Relaxed point defects in Gd2HfO5 (Cmcm)

Each is one defect in a periodic cell, named by the atoms that it adds and removes. Nearby atoms may have rearranged, and its site needn't be the most stable one. Unless it was free, the lattice is the bulk crystal's, which may come from another functional.

One Hf vacancy (Gd20Hf9O50, net moment 2 μB), relaxed in r2SCAN:
79
Lattice="0 0 -10.9223 0 11.3997 0 10.2923 -17.0995 0" pbc="T T T"
Gd 6.204 -4.137 -10.209
Gd 4.091 1.563 -10.209
Gd 0.001 1.706 -10.243
O 0.001 8.195 -10.241
Gd 8.254 -9.742 -10.142
Gd 2.041 7.358 -10.142
O 6.103 -8.977 -10.04
O 4.192 -3.277 -10.04
O 8.263 -3.272 -9.958
O 2.032 2.428 -9.958
O 8.265 -11.944 -9.633
O 6.213 -6.276 -9.629
O 4.082 -0.576 -9.629
O 2.03 5.156 -9.633
Hf 8.231 -13.357 -8.206
O 7.971 -8.562 -8.207
Hf 6.14 -7.74 -8.206
O 2.324 -2.862 -8.207
O 6.224 -2.649 -8.206
Hf 4.156 -2.04 -8.206
O 0.001 3.086 -8.207
O 4.071 3.051 -8.206
Hf 2.064 3.743 -8.207
O 0.001 10.053 -8.212
O 0 11.297 -8.227
O 8.266 -11.943 -6.78
O 6.215 -6.276 -6.784
O 4.08 -0.576 -6.784
O 2.029 5.156 -6.78
O 8.263 -3.272 -6.455
O 2.032 2.428 -6.455
O 6.103 -8.976 -6.373
O 4.192 -3.276 -6.373
Gd 8.255 -9.741 -6.271
Gd 2.041 7.359 -6.271
Gd 6.203 -4.136 -6.204
Gd 4.092 1.563 -6.204
Gd 0.001 1.706 -6.172
O 0.001 8.201 -6.169
Gd 8.236 -12.951 -4.74
Gd 6.132 -7.302 -4.738
Gd 4.163 -1.602 -4.738
Gd 2.059 4.149 -4.74
Gd 0.001 9.638 -4.554
O 6.231 -2.411 -4.465
O 0.001 3.232 -4.517
O 4.064 3.289 -4.465
O 8.181 -8.099 -4.427
O 2.114 -2.399 -4.427
O 0.001 0.5 -4.264
O 8.173 -10.843 -4.178
O 6.219 -5.15 -4.172
O 4.076 0.55 -4.172
O 2.122 6.257 -4.178
Hf 8.106 -9.451 -2.745
O 6.106 -8.841 -2.745
Hf 6.233 -3.731 -2.745
O 4.189 -3.141 -2.745
O 8.3 -3.126 -2.746
Hf 0.001 1.906 -2.746
Hf 4.062 1.969 -2.745
O 1.995 2.574 -2.746
Hf 2.189 7.649 -2.745
O 0.001 8.269 -2.744
O 8.173 -10.842 -1.312
O 6.22 -5.15 -1.319
O 4.075 0.55 -1.319
O 2.121 6.257 -1.312
O 0.001 0.499 -1.229
O 8.181 -8.099 -1.062
O 2.114 -2.399 -1.062
O 6.231 -2.411 -1.025
O 0.001 3.231 -0.975
O 4.064 3.289 -1.025
Gd 0.001 9.638 -0.934
Gd 8.236 -12.951 -0.751
Gd 6.132 -7.302 -0.753
Gd 4.163 -1.602 -0.753
Gd 2.059 4.149 -0.751
